Relaxed surfaces of ScTi5N4 (Fddd)

Miller indices refer to the conventional cell with roughly a = 6.1 Å, b = 18.5 Å, c = 8.2 Å. A slab's termination, or an adsorbate's site, needn't be the most stable one. Unless it was free, the lattice is the bulk crystal's, which may come from another functional.

A (130) slab (40 N, 10 Sc and 50 Ti atoms), relaxed in PBEsol:
100
Lattice="8.2169 0 0 0 13.0044 0 0 0 23.8414" pbc="T T F"
N 4.112 0.026 7.487
N 2.049 2.152 7.533
N 6.166 2.235 7.514
N 2.051 6.529 7.487
N 6.167 6.455 7.504
N 4.114 8.654 7.533
N 8.214 8.737 7.514
N 8.213 12.957 7.504
Ti 0.002 1.984 7.612
Ti 4.105 2.02 7.601
Sc 2.043 4.326 7.598
Ti 2.058 8.522 7.601
Ti 6.161 8.486 7.612
Sc 4.119 10.828 7.598
Ti 2.053 0.158 7.736
Ti 6.163 0.188 7.744
Ti -0.001 6.69 7.744
Ti 4.11 6.661 7.736
Ti 6.171 4.337 7.764
Ti 8.208 10.839 7.764
Ti 2.055 6.454 9.619
Ti 6.162 6.476 9.633
Ti 0.001 12.978 9.633
Ti 4.107 12.956 9.619
N 2.054 4.346 9.726
N 6.162 4.388 9.744
N 4.109 10.848 9.726
N 0.001 10.891 9.744
N 6.159 0.038 9.807
N 2.057 0.082 9.761
Ti 2.071 2.204 9.774
Sc 6.146 2.2 9.781
N 0.004 6.54 9.807
N 4.106 6.584 9.761
Sc 0.016 8.703 9.781
Ti 4.092 8.706 9.774
Ti 0.006 4.512 9.854
Ti 4.1 4.52 9.867
Ti 2.062 11.022 9.867
Ti 6.156 11.015 9.854
Ti 2.055 4.292 11.771
Ti 6.162 4.288 11.778
Ti 0.001 10.79 11.778
Ti 4.107 10.794 11.771
Sc 2.064 0.081 11.921
Ti 6.154 0.081 11.921
N 6.16 2.216 11.943
N 2.056 2.256 11.891
N 0.003 4.448 11.898
Ti 0.009 6.583 11.921
Sc 4.099 6.583 11.921
N 0.003 8.718 11.943
N 4.107 8.758 11.891
N 6.16 10.95 11.898
N 4.107 4.408 11.951
N 2.056 10.91 11.951
Ti 0.001 2.376 12.063
Ti 4.107 2.372 12.07
Ti 2.055 8.874 12.07
Ti 6.162 8.878 12.063
N 6.159 0.123 14.034
Ti 2.062 2.144 13.974
Ti 6.156 2.151 13.988
N 0.004 6.626 14.034
Ti 4.1 8.646 13.974
Ti 0.006 8.654 13.988
N 2.057 0.08 14.081
N 0.001 2.275 14.097
N 4.109 2.317 14.115
Sc 0.016 4.463 14.06
Ti 4.092 4.46 14.068
N 4.106 6.582 14.081
N 2.054 8.82 14.115
N 6.162 8.778 14.097
Ti 2.071 10.962 14.068
Sc 6.146 10.966 14.06
Ti 0.001 0.188 14.208
Ti 4.107 0.21 14.222
Ti 2.055 6.712 14.222
Ti 6.162 6.69 14.208
Ti 2.053 0.003 16.105
Ti 8.208 2.327 16.078
Ti -0.001 6.475 16.097
Ti 4.11 6.505 16.105
Ti 6.171 8.829 16.078
Ti 6.163 12.978 16.097
Sc 4.119 2.337 16.244
Ti 2.058 4.644 16.241
Ti 6.161 4.68 16.229
Sc 2.043 8.84 16.244
Ti 4.105 11.146 16.241
Ti 0.002 11.182 16.229
N 8.213 0.209 16.337
N 8.214 4.429 16.328
N 4.114 4.512 16.308
N 6.167 6.711 16.337
N 6.166 10.931 16.328
N 2.049 11.014 16.308
N 4.112 0.135 16.355
N 2.051 6.637 16.355

A (001) slab (24 N, 6 Sc and 30 Ti atoms), relaxed in PBEsol:
60
Lattice="6.0922 0 0 -3.0461 9.2524 0 0 0 25.1715" pbc="T T F"
N -0.031 3.07 7.379
N 3.075 3.06 7.385
N -0.029 6.193 7.385
N 3.077 6.182 7.379
Ti 1.514 1.762 7.531
Ti 4.576 1.766 7.522
Sc 1.523 4.626 7.52
Ti -1.53 7.486 7.522
Ti 1.532 7.491 7.531
Ti -1.523 4.626 7.679
Sc 3.046 0 9.545
N 1.494 1.533 9.498
N 4.598 1.538 9.498
Ti 0 2.933 9.522
Ti 3.045 2.918 9.52
Ti 0.001 6.335 9.52
Ti 3.046 6.32 9.522
N -1.552 7.715 9.498
N 1.552 7.719 9.498
Ti 0 0 9.554
Ti 1.521 1.716 11.551
Ti 4.57 1.73 11.552
N 0.031 3.104 11.57
N 3.015 3.103 11.57
Sc -1.523 4.626 11.55
Ti 1.523 4.626 11.564
N 0.031 6.149 11.57
N 3.016 6.148 11.57
Ti -1.524 7.523 11.552
Ti 1.525 7.537 11.551
Sc 0 0 13.621
Ti 3.046 0 13.608
N 1.554 1.523 13.602
N 4.539 1.522 13.602
Ti -0.001 2.896 13.619
Ti 3.048 2.91 13.62
Ti -0.002 6.342 13.62
Ti 3.047 6.356 13.619
N -1.492 7.73 13.602
N 1.492 7.729 13.602
Ti 4.569 1.693 15.649
Ti -1.523 4.626 15.618
Sc 1.523 4.626 15.626
Ti -1.523 7.559 15.649
Ti 1.524 1.709 15.652
N -0.029 3.088 15.674
N 3.075 3.093 15.674
N -0.029 6.16 15.674
N 3.075 6.164 15.674
Ti 1.522 7.544 15.652
Ti 0 0 17.493
Ti -0.006 2.86 17.649
Ti 3.055 2.864 17.64
Ti -0.009 6.388 17.64
Ti 3.053 6.393 17.649
Sc 3.046 0 17.651
N 1.494 1.567 17.787
N 4.6 1.556 17.792
N -1.554 7.696 17.792
N 1.552 7.686 17.787

A (011) slab (24 N, 6 Sc and 30 Ti atoms), relaxed in PBEsol:
60
Lattice="6.0922 0 0 0 10.1236 0 0 0 24.7672" pbc="T T F"
Ti 3.035 4.165 7.545
Ti 1.534 9.227 7.545
Ti 0.014 4.168 7.566
Ti 4.555 9.23 7.566
N 0.04 0.339 7.941
N 3.005 0.348 7.94
N 1.564 5.41 7.94
N 4.529 5.401 7.941
Ti 1.521 1.675 8.635
Sc 4.572 1.716 8.573
Ti 3.048 6.736 8.635
Sc 6.089 6.778 8.573
N 0.026 3.132 9.242
N 3.021 3.144 9.238
N 1.548 8.206 9.238
N 4.543 8.194 9.242
Ti 1.517 4.402 9.841
Ti 4.576 4.389 9.83
Ti 3.052 9.464 9.841
Ti 6.085 9.451 9.83
Ti 3.049 2.479 11.201
Ti 6.089 2.467 11.195
Ti 1.52 7.541 11.201
Ti 4.572 7.529 11.195
N 1.492 3.72 11.772
N 4.6 3.725 11.771
N 3.077 8.782 11.772
N 6.061 8.786 11.771
Sc 1.523 0.06 12.384
Ti 4.571 0.06 12.384
Sc 3.046 5.122 12.384
Ti 6.09 5.122 12.384
N 3.077 1.462 12.995
N 6.061 1.457 12.997
N 1.492 6.523 12.995
N 4.6 6.519 12.997
Ti 1.52 2.702 13.566
Ti 4.572 2.714 13.572
Ti 3.049 7.764 13.566
Ti 6.089 7.776 13.572
Ti 3.052 0.78 14.926
Ti 6.085 0.792 14.938
Ti 1.517 5.841 14.926
Ti 4.576 5.854 14.938
N 1.548 2.037 15.529
N 4.543 2.049 15.526
N 0.026 7.111 15.526
N 3.021 7.099 15.529
Ti 3.048 3.507 16.132
Ti 1.521 8.568 16.132
Sc 6.089 3.465 16.194
Sc 4.572 8.527 16.194
N 1.564 4.833 16.827
N 4.529 4.843 16.827
N 0.04 9.904 16.827
N 3.005 9.895 16.827
Ti 1.534 1.016 17.222
Ti 4.555 1.013 17.201
Ti 0.014 6.075 17.201
Ti 3.035 6.078 17.222

A (010) slab (32 N, 8 Sc and 40 Ti atoms), relaxed in PBEsol:
80
Lattice="6.0922 0 0 0 8.2169 0 0 0 33.4049" pbc="T T F"
Sc 0 0 7.534
Ti 0 4.108 7.747
N 1.502 0.002 8.947
N 1.526 4.108 8.909
N 4.566 4.109 8.909
N 4.59 8.215 8.947
Ti 1.447 2.052 9.21
Ti 4.653 2.053 9.221
Ti 1.439 6.164 9.221
Ti 4.645 6.165 9.21
Ti 3.046 0 10.244
Ti 3.046 4.108 10.242
Ti 0 0 10.427
Ti 0 4.108 10.448
N 3.016 2.054 10.489
N 3.076 6.163 10.489
N 0.033 2.05 10.611
N 6.059 6.167 10.611
Ti 1.52 2.051 12.086
Sc 4.549 2.052 12.078
Sc 1.543 6.165 12.078
Ti 4.572 6.166 12.086
N 0.028 2.053 13.604
N 3.012 2.054 13.599
N 3.08 6.163 13.599
N 6.064 6.164 13.604
Ti 0 0 13.797
Ti 3.046 0 13.81
Ti 0 4.108 13.806
Ti 3.046 4.108 13.796
Ti 1.521 2.055 14.984
Ti 4.569 2.055 14.969
Ti 1.523 6.162 14.969
Ti 4.571 6.162 14.984
N 1.493 0 15.18
N 4.599 0 15.18
N 1.554 4.108 15.178
N 4.538 4.109 15.178
Ti 0 0 16.697
Sc 3.046 0 16.703
Sc 0 4.108 16.702
Ti 3.046 4.108 16.708
N 1.492 0 18.227
N 4.601 0 18.227
N 1.553 4.108 18.225
N 4.539 4.109 18.225
Ti 1.523 2.054 18.435
Ti 4.567 2.053 18.42
Ti 1.525 6.163 18.42
Ti 4.57 6.163 18.435
Ti 0 0 19.609
Ti 3.046 0 19.599
Ti 0 4.108 19.595
Ti 3.046 4.108 19.608
N 3.074 2.055 19.801
N 6.058 2.054 19.806
N 0.034 6.163 19.806
N 3.018 6.161 19.801
Sc 1.503 2.056 21.327
Ti 4.566 2.057 21.318
Ti 1.526 6.16 21.318
Sc 4.589 6.161 21.327
N 3.079 2.059 22.794
N 3.013 6.158 22.794
N 6.063 2.055 22.916
N 0.03 6.162 22.916
Ti 3.046 0 22.957
Ti 3.046 4.108 22.978
Ti 0 0 23.163
Ti 0 4.108 23.161
Ti 1.607 2.055 24.184
Ti 4.493 2.057 24.194
Ti 1.599 6.16 24.194
Ti 4.485 6.162 24.184
N 4.572 0.001 24.496
N 1.544 4.111 24.458
N 4.549 4.106 24.458
N 1.52 8.216 24.496
Ti 3.046 0 25.657
Sc 3.046 4.108 25.871
